Relaxed structures: Pmmn RuB2(001) on Aea2 Si2CN4(100)

5 cells of RuB2(001) on 2 of Si2CN4(100), with [2-10] along [011]; the film is strained by +3.4% and −1.9% in the plane and −0.1% along its normal. The learned potential PET-MAD placed the film on the substrate, for up to three pairs of terminations. DFT then relaxed up to 6 Å on each side of the interface, with the rest of the substrate held and the rest of the film rigid, and the same atoms of each slab alone.

The interface (60 B, 14 C, 56 N, 30 Ru and 28 Si atoms), relaxed in r2SCAN+rVV10:
188
Lattice="-2.4176 6.9684 0 -9.6703 0 0 0 0 43.2" pbc="T T F"
N -10.403 2.68 6.667
N -5.568 2.68 6.667
N -7.784 0.836 7.092
N -2.949 0.836 7.092
C -9.958 6.603 7.123
C -5.122 6.603 7.123
Si -7.058 2.332 7.16
Si -2.223 2.332 7.16
N -9.822 5.425 7.153
N -4.987 5.425 7.153
Si -9.692 3.79 7.683
Si -4.857 3.79 7.683
N -8.007 3.497 7.959
N -3.172 3.497 7.959
N -10.408 3.741 9.298
N -5.573 3.741 9.298
Si -7.252 4.102 9.417
Si -2.417 4.102 9.417
N -7.523 5.763 9.601
N -2.688 5.763 9.601
C -7.47 6.93 9.9
C -2.635 6.93 9.9
N -9.898 1.131 10.186
N -5.063 1.131 10.186
Si -9.666 2.788 10.526
Si -4.831 2.788 10.526
N -7.998 3.189 10.685
N -3.163 3.189 10.685
N -10.407 3.167 12.036
N -5.572 3.167 12.036
Si -7.247 2.816 12.191
Si -2.412 2.816 12.191
N -7.527 1.196 12.575
N -2.692 1.196 12.575
C -7.495 0 12.716
C -2.66 0 12.716
N -9.944 5.772 12.858
N -5.109 5.772 12.858
Si -9.665 4.153 13.242
Si -4.83 4.153 13.242
N -7.989 3.801 13.396
N -3.154 3.801 13.396
N -10.407 3.801 14.76
N -5.572 3.801 14.76
Si -7.247 4.153 14.914
Si -2.412 4.153 14.914
N -7.527 5.772 15.299
N -2.692 5.772 15.299
C -5.077 0 15.44
C -0.242 0 15.44
N -9.944 1.196 15.581
N -5.109 1.196 15.581
Si -9.665 2.816 15.965
Si -4.83 2.816 15.965
N -7.989 3.167 16.12
N -3.154 3.167 16.12
N -10.407 3.167 17.483
N -5.572 3.167 17.483
Si -7.247 2.816 17.637
Si -2.412 2.816 17.637
N -7.527 1.196 18.022
N -2.692 1.196 18.022
C -7.495 0 18.163
C -2.66 0 18.163
N -9.944 5.772 18.304
N -5.109 5.772 18.304
Si -9.665 4.153 18.689
Si -4.83 4.153 18.689
N -7.989 3.801 18.843
N -3.154 3.801 18.843
N -10.405 3.781 20.208
N -5.584 3.795 20.194
Si -7.254 4.177 20.356
Si -2.405 4.17 20.35
N -7.537 5.81 20.73
N -2.616 5.82 20.684
C -5.083 0.028 20.949
C -0.22 0.022 20.959
N -5.112 1.209 21.188
N -9.962 1.192 21.255
Si -4.837 2.871 21.444
Si -9.689 2.857 21.483
N -3.15 3.181 21.547
N -8.001 3.193 21.576
N -5.587 3.387 22.911
N -10.439 3.303 22.976
N -4.806 6.025 23.038
Si -7.221 2.979 23.087
Si -2.468 3.009 23.128
C -2.553 0.204 23.324
N -7.174 1.317 23.62
N -2.788 1.362 23.726
C -7.322 0.123 23.77
Si -4.846 4.53 24.035
N -9.935 5.91 24.014
N -3.217 4.052 24.206
N -8.05 3.771 24.368
Si -9.765 4.141 24.378
Ru -3.142 0.936 25.917
Ru -7.496 2.31 25.943
Ru -2.125 3.741 25.943
Ru -6.498 4.951 25.871
Ru -10.904 6.46 25.968
B -5.6 3.175 26.631
B -4.702 6.011 26.622
B -6.613 0.486 26.725
B -9.335 1.304 26.706
B -1.306 1.877 26.697
B -3.966 2.736 26.735
B -9.965 4.569 26.677
B -3.042 5.541 26.723
B -7.402 6.864 26.653
B -8.324 4.16 26.802
B -2.281 0.606 27.791
B -4.025 1.141 27.807
B -6.605 1.991 27.822
B -8.366 2.559 27.831
B -1.283 3.42 27.848
B -3.072 3.947 27.82
B -5.633 4.801 27.778
B -7.404 5.344 27.822
B -9.997 6.184 27.811
B -11.769 6.732 27.856
Ru -5.785 0.177 28.727
Ru -10.155 1.575 28.716
Ru -4.859 2.973 28.725
Ru -3.887 5.77 28.72
Ru -9.201 4.375 28.759
Ru -3.149 0.888 29.896
Ru -7.491 2.286 29.9
Ru -2.168 3.683 29.899
Ru -6.528 5.073 29.894
Ru -10.879 6.469 29.903
B -6.673 0.457 30.761
B -9.283 1.323 30.762
B -1.355 1.85 30.761
B -3.965 2.716 30.762
B -5.707 3.244 30.761
B -8.316 4.11 30.762
B -10.058 4.638 30.761
B -2.998 5.504 30.762
B -4.739 6.031 30.761
B -7.349 6.897 30.762
B -2.271 0.626 31.86
B -4.014 1.152 31.859
B -6.623 2.02 31.86
B -8.366 2.546 31.859
B -1.304 3.413 31.86
B -3.047 3.939 31.859
B -5.656 4.807 31.86
B -7.399 5.333 31.859
B -10.007 6.201 31.86
B -11.751 6.727 31.859
Ru -5.803 0.192 32.722
Ru -10.154 1.586 32.722
Ru -4.836 2.98 32.722
Ru -9.187 4.373 32.722
Ru -3.869 5.767 32.722
Ru -3.14 0.892 33.889
Ru -7.492 2.285 33.889
Ru -2.173 3.679 33.889
Ru -6.525 5.073 33.889
Ru -10.876 6.466 33.889
B -6.697 0.471 34.785
B -9.255 1.308 34.785
B -1.379 1.865 34.785
B -3.936 2.702 34.785
B -5.73 3.259 34.785
B -8.288 4.095 34.785
B -10.082 4.652 34.785
B -2.969 5.489 34.785
B -4.763 6.046 34.785
B -7.321 6.883 34.785
B -2.329 0.64 35.925
B -3.953 1.137 35.922
B -6.68 2.034 35.925
B -8.305 2.531 35.922
B -1.362 3.427 35.925
B -2.986 3.924 35.922
B -5.713 4.821 35.925
B -7.338 5.318 35.922
B -10.065 6.215 35.925
B -11.69 6.712 35.922
Ru -5.797 0.194 36.604
Ru -10.149 1.587 36.604
Ru -4.83 2.981 36.604
Ru -9.182 4.375 36.604
Ru -3.863 5.769 36.604

The strained slab of Pmmn RuB2(001) alone (60 B and 30 Ru atoms), relaxed in r2SCAN+rVV10:
90
Lattice="-2.4176 6.9684 0 -9.6703 0 0 0 0 24" pbc="T T F"
Ru -3.147 0.869 6.679
Ru -7.499 2.262 6.679
Ru -2.18 3.656 6.679
Ru -6.532 5.05 6.679
Ru -10.883 6.443 6.679
B -6.635 0.43 7.386
B -9.33 1.307 7.386
B -1.316 1.824 7.386
B -4.011 2.7 7.386
B -5.668 3.217 7.386
B -8.363 4.094 7.386
B -10.019 4.611 7.386
B -3.044 5.488 7.386
B -4.701 6.005 7.386
B -7.396 6.881 7.386
B -2.256 0.595 8.526
B -4.038 1.142 8.526
B -6.608 1.988 8.526
B -8.39 2.535 8.526
B -1.289 3.382 8.526
B -3.071 3.929 8.526
B -5.641 4.776 8.526
B -7.423 5.323 8.526
B -9.992 6.17 8.526
B -11.775 6.716 8.526
Ru -5.806 0.172 9.401
Ru -10.158 1.565 9.401
Ru -4.839 2.959 9.401
Ru -9.191 4.353 9.401
Ru -3.872 5.746 9.401
Ru -3.148 0.868 10.587
Ru -7.499 2.261 10.587
Ru -2.18 3.655 10.587
Ru -6.532 5.049 10.587
Ru -10.884 6.442 10.587
B -6.678 0.435 11.451
B -9.288 1.301 11.452
B -1.359 1.828 11.451
B -3.969 2.695 11.452
B -5.711 3.222 11.451
B -8.321 4.088 11.452
B -10.063 4.616 11.451
B -3.002 5.482 11.452
B -4.744 6.01 11.451
B -7.354 6.876 11.452
B -2.276 0.604 12.55
B -4.019 1.13 12.549
B -6.627 1.998 12.55
B -8.37 2.524 12.549
B -1.309 3.392 12.55
B -3.052 3.918 12.549
B -5.66 4.785 12.55
B -7.404 5.311 12.549
B -10.012 6.179 12.55
B -11.755 6.705 12.549
Ru -5.807 0.171 13.412
Ru -10.159 1.564 13.412
Ru -4.84 2.958 13.412
Ru -9.192 4.352 13.412
Ru -3.873 5.745 13.412
Ru -3.145 0.87 14.579
Ru -7.496 2.264 14.579
Ru -2.178 3.657 14.579
Ru -6.529 5.051 14.579
Ru -10.881 6.445 14.579
B -6.702 0.45 15.475
B -9.259 1.286 15.475
B -1.383 1.843 15.475
B -3.941 2.68 15.475
B -5.735 3.237 15.475
B -8.292 4.074 15.475
B -10.086 4.631 15.475
B -2.973 5.467 15.475
B -4.768 6.024 15.475
B -7.325 6.861 15.475
B -2.333 0.618 16.615
B -3.958 1.115 16.611
B -6.685 2.012 16.615
B -8.31 2.509 16.611
B -1.366 3.405 16.615
B -2.991 3.903 16.611
B -5.718 4.799 16.615
B -7.343 5.296 16.611
B -10.069 6.193 16.615
B -11.694 6.69 16.611
Ru -5.802 0.172 17.294
Ru -10.153 1.566 17.294
Ru -4.835 2.959 17.294
Ru -9.186 4.353 17.294
Ru -3.868 5.747 17.294
